Relaxed structures from a DFT study of the reaction BCl3(g) + H* → BCl2* + HCl(g) (exchange with a surface group; the two bonds swap partners) at a surface Ge atom next to Si on H-covered Si(001)-2×1

They can include metastable forms and reference structures, such as a clean host or a free molecule. Learned potentials proposed many of the starting structures, and made any amorphous part.

A slab (BCl3GeH48Si111), relaxed in r2SCAN+rVV10 with the first 64 atoms held:
164
Lattice="15.3748 0 0 0 15.3748 0 0 0 25" pbc="T T F"
H 1.922 0.789 6
H 5.766 0.789 6
H 9.609 0.789 6
H 13.453 0.789 6
H 1.922 3.055 6
H 5.766 3.055 6
H 9.609 3.055 6
H 13.453 3.055 6
H 1.922 4.633 6
H 5.766 4.633 6
H 9.609 4.633 6
H 13.453 4.633 6
H 1.922 6.899 6
H 5.766 6.899 6
H 9.609 6.899 6
H 13.453 6.899 6
H 1.922 8.476 6
H 5.766 8.476 6
H 9.609 8.476 6
H 13.453 8.476 6
H 1.922 10.742 6
H 5.766 10.742 6
H 9.609 10.742 6
H 13.453 10.742 6
H 1.922 12.32 6
H 5.766 12.32 6
H 9.609 12.32 6
H 13.453 12.32 6
H 1.922 14.586 6
H 5.766 14.586 6
H 9.609 14.586 6
H 13.453 14.586 6
Si 1.922 1.922 6.968
Si 5.766 1.922 6.968
Si 9.609 1.922 6.968
Si 13.453 1.922 6.968
Si 1.922 5.766 6.968
Si 5.766 5.766 6.968
Si 9.609 5.766 6.968
Si 13.453 5.766 6.968
Si 1.922 9.609 6.968
Si 5.766 9.609 6.968
Si 9.609 9.609 6.968
Si 13.453 9.609 6.968
Si 1.922 13.453 6.968
Si 5.766 13.453 6.968
Si 9.609 13.453 6.968
Si 13.453 13.453 6.968
Si 0 1.922 8.327
Si 3.844 1.922 8.327
Si 7.687 1.922 8.327
Si 11.531 1.922 8.327
Si 0 5.766 8.327
Si 3.844 5.766 8.327
Si 7.687 5.766 8.327
Si 11.531 5.766 8.327
Si 0 9.609 8.327
Si 3.844 9.609 8.327
Si 7.687 9.609 8.327
Si 11.531 9.609 8.327
Si 0 13.453 8.327
Si 3.844 13.453 8.327
Si 7.687 13.453 8.327
Si 11.531 13.453 8.327
Si 3.878 0 9.685
Si 7.653 0 9.684
Si 11.567 0 9.682
Si 15.346 0 9.683
Si 3.875 3.843 9.683
Si 7.651 3.845 9.687
Si 11.564 3.843 9.681
Si 15.346 3.843 9.681
Si 3.876 7.688 9.687
Si 7.651 7.688 9.688
Si 11.561 7.687 9.686
Si 15.345 7.687 9.684
Si 3.875 11.531 9.683
Si 7.651 11.529 9.687
Si 11.563 11.531 9.681
Si 15.345 11.532 9.682
Si 1.924 0 10.96
Si 9.611 0.001 10.952
Si 1.923 3.844 10.96
Si 9.611 3.84 10.956
Si 1.923 7.687 10.964
Si 9.605 7.688 10.965
Si 1.923 11.53 10.96
Si 9.609 11.533 10.957
Si 5.765 0 11.129
Si 13.456 0 11.121
Si 5.759 3.843 11.129
Si 13.454 3.836 11.115
Si 5.765 7.688 11.135
Si 13.453 7.687 11.121
Si 5.76 11.531 11.13
Si 13.454 11.537 11.115
Si 1.924 1.922 12.275
Si 9.614 1.919 12.272
Si 1.925 5.764 12.278
Si 9.611 5.761 12.277
Si 1.925 9.611 12.278
Si 9.61 9.612 12.282
Si 1.924 13.452 12.275
Si 9.611 13.457 12.268
Si 5.764 1.922 12.533
Si 13.459 1.919 12.522
Si 5.742 5.763 12.536
Si 13.459 5.756 12.509
Si 5.743 9.612 12.538
Si 13.458 9.618 12.51
Si 5.763 13.453 12.533
Si 13.459 13.456 12.521
Si 0.111 1.921 13.767
Si 3.732 1.924 13.774
Si 7.802 1.914 13.764
Si 11.43 1.916 13.761
Si 7.778 5.699 13.758
Si 11.439 5.748 13.758
Si 0.102 5.758 13.756
Si 3.721 5.772 13.794
Si 0.101 9.616 13.757
Si 3.72 9.604 13.795
Si 11.44 9.625 13.76
Si 7.777 9.673 13.767
Si 0.11 13.454 13.767
Si 3.732 13.45 13.775
Si 7.802 13.461 13.763
Si 11.427 13.458 13.754
Ge 8.472 7.682 14.872
Si 0.716 0 14.988
Si 3.125 0 14.992
Si 8.412 -0.001 14.987
Si 0.711 3.843 14.987
Si 3.12 3.842 15
Si 8.424 3.814 15.005
Si 10.828 3.835 14.988
Si 0.68 7.687 14.967
Si 3.078 7.687 15.007
Si 10.911 7.685 14.98
Si 0.71 11.531 14.989
Si 3.119 11.533 15.002
Si 10.832 11.545 14.985
Si 8.426 11.563 15.007
Si 10.819 15.372 14.984
H 0.177 0 16.38
H 3.658 0.001 16.386
H 0.165 3.844 16.376
H 3.648 3.833 16.396
H 7.899 3.802 16.397
H 11.371 3.839 16.378
H 0.132 7.688 16.356
H 3.526 7.689 16.421
H 7.899 7.662 16.4
H 11.376 7.682 16.396
H 0.163 11.529 16.378
H 3.648 11.542 16.397
H 7.899 11.576 16.399
H 11.384 11.555 16.37
H 7.876 15.372 16.38
H 11.359 15.369 16.376
Cl 5.943 6.14 16.984
Cl 5.98 9.191 17.072
B 6.849 7.644 17.391
Cl 7.863 7.584 18.86

A slab (BCl3GeH48Si111), relaxed in r2SCAN+rVV10 with the first 64 atoms held:
164
Lattice="15.3748 0 0 0 15.3748 0 0 0 25" pbc="T T F"
H 1.922 0.789 6
H 5.766 0.789 6
H 9.609 0.789 6
H 13.453 0.789 6
H 1.922 3.055 6
H 5.766 3.055 6
H 9.609 3.055 6
H 13.453 3.055 6
H 1.922 4.633 6
H 5.766 4.633 6
H 9.609 4.633 6
H 13.453 4.633 6
H 1.922 6.899 6
H 5.766 6.899 6
H 9.609 6.899 6
H 13.453 6.899 6
H 1.922 8.476 6
H 5.766 8.476 6
H 9.609 8.476 6
H 13.453 8.476 6
H 1.922 10.742 6
H 5.766 10.742 6
H 9.609 10.742 6
H 13.453 10.742 6
H 1.922 12.32 6
H 5.766 12.32 6
H 9.609 12.32 6
H 13.453 12.32 6
H 1.922 14.586 6
H 5.766 14.586 6
H 9.609 14.586 6
H 13.453 14.586 6
Si 1.922 1.922 6.968
Si 5.766 1.922 6.968
Si 9.609 1.922 6.968
Si 13.453 1.922 6.968
Si 1.922 5.766 6.968
Si 5.766 5.766 6.968
Si 9.609 5.766 6.968
Si 13.453 5.766 6.968
Si 1.922 9.609 6.968
Si 5.766 9.609 6.968
Si 9.609 9.609 6.968
Si 13.453 9.609 6.968
Si 1.922 13.453 6.968
Si 5.766 13.453 6.968
Si 9.609 13.453 6.968
Si 13.453 13.453 6.968
Si 0 1.922 8.327
Si 3.844 1.922 8.327
Si 7.687 1.922 8.327
Si 11.531 1.922 8.327
Si 0 5.766 8.327
Si 3.844 5.766 8.327
Si 7.687 5.766 8.327
Si 11.531 5.766 8.327
Si 0 9.609 8.327
Si 3.844 9.609 8.327
Si 7.687 9.609 8.327
Si 11.531 9.609 8.327
Si 0 13.453 8.327
Si 3.844 13.453 8.327
Si 7.687 13.453 8.327
Si 11.531 13.453 8.327
Si 3.876 0 9.683
Si 7.655 0 9.683
Si 11.566 0.001 9.682
Si 15.342 0 9.684
Si 3.875 3.843 9.682
Si 7.655 3.844 9.684
Si 11.566 3.843 9.682
Si 15.343 3.843 9.683
Si 3.877 7.688 9.686
Si 7.654 7.688 9.686
Si 11.561 7.688 9.687
Si 15.341 7.688 9.685
Si 3.876 11.531 9.684
Si 7.655 11.53 9.686
Si 11.563 11.53 9.684
Si 15.343 11.531 9.684
Si 1.922 0 10.957
Si 9.612 0.002 10.953
Si 1.922 3.843 10.958
Si 9.613 3.842 10.955
Si 1.922 7.688 10.96
Si 9.606 7.69 10.964
Si 1.922 11.53 10.96
Si 9.61 11.529 10.961
Si 5.764 0 11.123
Si 13.453 0.001 11.125
Si 5.763 3.841 11.122
Si 13.454 3.842 11.124
Si 5.766 7.69 11.129
Si 13.451 7.688 11.127
Si 5.764 11.531 11.126
Si 13.453 11.531 11.125
Si 1.922 1.922 12.274
Si 9.61 1.921 12.272
Si 1.921 5.765 12.273
Si 9.613 5.762 12.271
Si 1.923 9.609 12.279
Si 9.602 9.611 12.287
Si 1.922 13.453 12.273
Si 9.614 13.456 12.267
Si 5.764 1.921 12.526
Si 13.453 1.922 12.527
Si 5.76 5.762 12.522
Si 13.453 5.763 12.525
Si 5.761 9.612 12.535
Si 13.451 9.611 12.528
Si 5.764 13.454 12.524
Si 13.453 13.454 12.526
Si 7.793 5.735 13.748
Si 0.109 1.922 13.767
Si 3.734 1.922 13.767
Si 7.797 1.916 13.764
Si 11.422 1.921 13.766
Si 0.108 5.764 13.766
Si 3.732 5.764 13.767
Si 11.425 5.762 13.768
Si 0.107 9.609 13.768
Si 3.733 9.608 13.779
Si 7.786 9.637 13.782
Si 11.423 9.613 13.774
Si 0.109 13.454 13.766
Si 3.734 13.454 13.767
Si 7.799 13.463 13.753
Si 11.423 13.455 13.765
Si 0.717 0 14.987
Si 3.126 0 14.987
Si 8.405 -0.001 14.983
Si 10.813 0 14.986
Si 0.717 3.843 14.987
Si 3.126 3.843 14.988
Si 8.403 3.833 14.985
Si 10.811 3.841 14.988
Si 0.714 7.686 14.987
Si 3.122 7.682 14.992
Ge 8.404 7.674 15.004
Si 10.848 7.685 14.996
Si 0.713 11.532 14.986
Si 3.12 11.535 14.988
Si 10.812 11.538 14.991
Si 8.406 11.559 14.989
H 0.182 -0.001 16.38
H 3.661 0 16.381
H 11.348 0 16.38
H 0.181 3.843 16.381
H 3.662 3.844 16.381
H 7.862 3.84 16.376
H 11.346 3.841 16.382
H 7.846 7.61 16.433
H 0.177 7.684 16.38
H 3.65 7.67 16.388
H 11.379 7.682 16.391
H 0.178 11.534 16.38
H 3.645 11.549 16.386
H 11.346 11.542 16.385
H 7.872 11.602 16.378
H 7.866 15.369 16.375
Cl 5.842 9.715 17.649
B 7.117 8.896 18.51
Cl 8.695 9.625 18.633
Cl 6.797 7.376 19.294

A slab (BCl2GeH47Si111), relaxed in r2SCAN+rVV10 with the first 64 atoms held:
162
Lattice="15.3748 0 0 0 15.3748 0 0 0 25" pbc="T T F"
H 1.922 0.789 6
H 5.766 0.789 6
H 9.609 0.789 6
H 13.453 0.789 6
H 1.922 3.055 6
H 5.766 3.055 6
H 9.609 3.055 6
H 13.453 3.055 6
H 1.922 4.633 6
H 5.766 4.633 6
H 9.609 4.633 6
H 13.453 4.633 6
H 1.922 6.899 6
H 5.766 6.899 6
H 9.609 6.899 6
H 13.453 6.899 6
H 1.922 8.476 6
H 5.766 8.476 6
H 9.609 8.476 6
H 13.453 8.476 6
H 1.922 10.742 6
H 5.766 10.742 6
H 9.609 10.742 6
H 13.453 10.742 6
H 1.922 12.32 6
H 5.766 12.32 6
H 9.609 12.32 6
H 13.453 12.32 6
H 1.922 14.586 6
H 5.766 14.586 6
H 9.609 14.586 6
H 13.453 14.586 6
Si 1.922 1.922 6.968
Si 5.766 1.922 6.968
Si 9.609 1.922 6.968
Si 13.453 1.922 6.968
Si 1.922 5.766 6.968
Si 5.766 5.766 6.968
Si 9.609 5.766 6.968
Si 13.453 5.766 6.968
Si 1.922 9.609 6.968
Si 5.766 9.609 6.968
Si 9.609 9.609 6.968
Si 13.453 9.609 6.968
Si 1.922 13.453 6.968
Si 5.766 13.453 6.968
Si 9.609 13.453 6.968
Si 13.453 13.453 6.968
Si 0 1.922 8.327
Si 3.844 1.922 8.327
Si 7.687 1.922 8.327
Si 11.531 1.922 8.327
Si 0 5.766 8.327
Si 3.844 5.766 8.327
Si 7.687 5.766 8.327
Si 11.531 5.766 8.327
Si 0 9.609 8.327
Si 3.844 9.609 8.327
Si 7.687 9.609 8.327
Si 11.531 9.609 8.327
Si 0 13.453 8.327
Si 3.844 13.453 8.327
Si 7.687 13.453 8.327
Si 11.531 13.453 8.327
Si 3.876 0 9.683
Si 7.654 0 9.684
Si 11.565 0 9.683
Si 15.342 0 9.684
Si 3.877 3.844 9.684
Si 7.655 3.844 9.685
Si 11.565 3.843 9.683
Si 15.343 3.843 9.683
Si 3.876 7.687 9.685
Si 7.654 7.687 9.685
Si 11.562 7.687 9.686
Si 15.341 7.687 9.685
Si 3.875 11.532 9.683
Si 7.654 11.531 9.685
Si 11.565 11.532 9.682
Si 15.343 11.531 9.684
Si 1.922 -0.001 10.959
Si 9.611 0 10.955
Si 1.922 3.843 10.958
Si 9.611 3.843 10.957
Si 1.922 7.687 10.96
Si 9.607 7.688 10.963
Si 1.922 11.53 10.96
Si 9.612 11.533 10.955
Si 5.764 0 11.124
Si 13.453 -0.001 11.126
Si 5.766 3.845 11.127
Si 13.454 3.84 11.123
Si 5.765 7.688 11.129
Si 13.451 7.687 11.127
Si 5.763 11.533 11.124
Si 13.453 11.532 11.124
Si 1.922 1.921 12.274
Si 9.612 1.921 12.271
Si 1.921 5.764 12.274
Si 9.611 5.763 12.277
Si 1.923 9.609 12.277
Si 9.607 9.614 12.274
Si 1.922 13.452 12.275
Si 9.61 13.454 12.271
Si 5.764 1.921 12.526
Si 13.453 1.921 12.528
Si 5.763 5.767 12.532
Si 13.453 5.76 12.523
Si 5.758 9.613 12.527
Si 13.451 9.611 12.525
Si 5.764 13.454 12.527
Si 13.453 13.452 12.527
Si 0.109 1.921 13.767
Si 3.734 1.921 13.768
Si 7.797 1.918 13.76
Si 11.421 1.92 13.768
Si 7.798 5.743 13.766
Si 0.106 5.762 13.764
Si 3.731 5.764 13.771
Si 11.425 5.754 13.768
Si 0.106 9.61 13.766
Si 3.733 9.606 13.777
Si 7.79 9.637 13.755
Si 11.421 9.612 13.768
Si 0.109 13.452 13.768
Si 3.734 13.451 13.769
Si 7.797 13.46 13.762
Si 11.421 13.452 13.766
Si 0.717 -0.001 14.987
Si 3.126 -0.001 14.988
Si 8.405 0.002 14.984
Si 0.716 3.842 14.988
Si 3.124 3.842 14.989
Si 8.402 3.828 14.992
Si 10.81 3.837 14.994
Si 0.706 7.685 14.982
Si 3.112 7.683 14.99
Ge 8.401 7.706 15.026
Si 10.851 7.68 14.987
Si 0.716 11.53 14.988
Si 3.125 11.53 14.992
Si 8.401 11.545 14.986
Si 10.809 11.533 14.988
Si 10.812 15.373 14.986
H 0.181 0 16.381
H 3.661 0 16.382
H 7.866 0.003 16.376
H 11.348 -0.001 16.38
H 0.179 3.843 16.381
H 3.66 3.843 16.383
H 7.854 3.808 16.38
H 11.348 3.839 16.386
H 0.17 7.684 16.375
H 3.622 7.672 16.391
H 11.384 7.684 16.382
H 0.179 11.53 16.381
H 3.66 11.532 16.386
H 11.344 11.535 16.381
H 7.868 11.551 16.38
B 7.639 7.666 16.924
Cl 6.341 8.746 17.378
Cl 8.261 6.538 18.104
